CsRb2Au3Sb2 (R-3m)

This crystal was built from CsRb2Au3As2 (R-3m; itself a constructed crystal) by replacing As by Sb.

Method
Structure relaxed by r2SCAN in our DFT code. Also run on that structure: the hybrid HSE06 (our DFT code). Relaxed separately: PBEsol (our DFT code) and the machine-learned potential PET-OMAD-S+D3(BJ).

Computing times, on virtual CPUs of a shared AMD EPYC server
Method | k-points | One run
r2SCAN (our DFT code) | 5×5×5 | 59 s on 1 CPU
PBEsol (our DFT code) | 5×5×5 | 34 s on 1 CPU
SCAN (VASP) | 5×5×5 | not given
MS0 (VASP) | 5×5×5 | not given
DD-r2SCANH (our DFT code) | 3×3×3 | 48 s on 2 CPUs
HSE06 (our DFT code) | 3×3×3 | 39 s on 2 CPUs
PET-OMAD-S+D3(BJ) | n/a | under 1 s on 1 CPU
One run is the wall time to compute the 8-atom cell from scratch, at fixed geometry with those k-points, plus any analysis of its bands, orbitals and charges, which differs between methods. One run of DD-r2SCANH (our DFT code) leaves out the run for its permittivity. Semilocal runs correct the energies, forces and stresses of HSE06 (our DFT code) for a coarse k-mesh, and a single run's time leaves them out.

Spin-orbit coupling is left out of the properties listed below, though the crystal holds Sb. The HSE06 k-mesh is coarse, which can put its gap about 0.05 eV off.

Structure
The crystal is trigonal (R-3m). Its primitive cell in extended XYZ format, in Å:
8
Lattice="3.3012 1.906 7.3244 -3.3012 1.906 7.3244 0 -3.8119 7.3244" pbc="T T T"
Sb 0 0 5.524
Sb 0 0 16.449
Rb 0 0 9.212
Rb 0 0 12.761
Cs 0 0 0
Au 0 -1.906 3.662
Au 1.651 0.953 3.662
Au -1.651 0.953 3.662

Properties
Property | r2SCAN | HSE06 | PBEsol | PET-OMAD-S+D3(BJ)
Band gap (eV) | 1.36 | 1.61 | 0.97 | n/a
Formation energy (eV/atom) | −0.577 | n/a | −0.434 | −0.388
Volume per atom (Å³) | 34.56 | n/a | 32.73 | 29.84
Mean static permittivity | 12.9 | n/a | n/a | n/a
Bulk modulus (GPa) | n/a | n/a | 20 | 27
Harmonic-mean electron mass (m_e) | 0.339 | n/a | 0.258 | n/a

In r2SCAN the gap is indirect; the valence edge is mainly Sb p. Local-orbital LDA in the program SIESTA disagrees on the harmonic-mean electron mass, giving 0.150 m_e. G0W0@r2SCAN in the program VASP has no result, as it failed a test of convergence. evGW0@r2SCAN in the program VASP has no result, as it failed a test of convergence.

Stability
At 0 K, r2SCAN finds no imaginary vibration at the zone centre, though PBEsol finds a vibration that is very soft or unstable.